Relaxed structures from a DFT study of gaseous Mo(CO)3(NH3); name: amminetricarbonylmolybdenum

They can include metastable forms and fragments. An ion may have rearranged or come apart. Learned potentials proposed many of the starting structures.

The neutral form of Mo(CO)3(NH3) (3 C, 3 H, 1 Mo, 1 N and 3 O atoms, singlet), relaxed in ωB97X-D3(BJ):
11
pbc="F F F"
Mo -0.409 -0.19 -0.443
C -1.985 0.721 -1.118
O -2.917 1.283 -1.5
C -0.996 0.4 1.265
O -1.346 0.788 2.299
C 0.434 1.507 -0.583
O 0.931 2.551 -0.646
N 1.346 -1.634 0.078
H 1.822 -1.075 0.78
H 1.096 -2.514 0.519
H 2.024 -1.838 -0.651

The cation of Mo(CO)3(NH3) (3 C, 3 H, 1 Mo, 1 N and 3 O atoms, charge +1, doublet), relaxed in ωB97X-D3(BJ):
11
pbc="F F F"
Mo 0.12 0.458 0.538
C 0.349 0.807 -1.37
O 0.507 0.964 -2.485
C 1.202 -1.091 0.046
O 1.829 -1.978 -0.289
C 1.884 1.477 0.866
O 2.862 2.019 1.017
N -1.925 -0.528 0.441
H -2.107 -1.166 1.215
H -2.709 0.124 0.427
H -2.014 -1.087 -0.405

The anion of Mo(CO)3(NH3) (3 C, 3 H, 1 Mo, 1 N and 3 O atoms, charge -1, doublet), relaxed in ωB97X-D3(BJ):
11
pbc="F F F"
Mo -0.438 -0.219 -0.46
C -2.008 0.702 -1.119
O -2.937 1.307 -1.473
C -0.952 0.406 1.255
O -1.275 0.817 2.302
C 0.436 1.46 -0.573
O 0.954 2.508 -0.63
N 1.354 -1.579 0.117
H 1.952 -1.146 0.815
H 1.011 -2.465 0.475
H 1.904 -1.792 -0.709
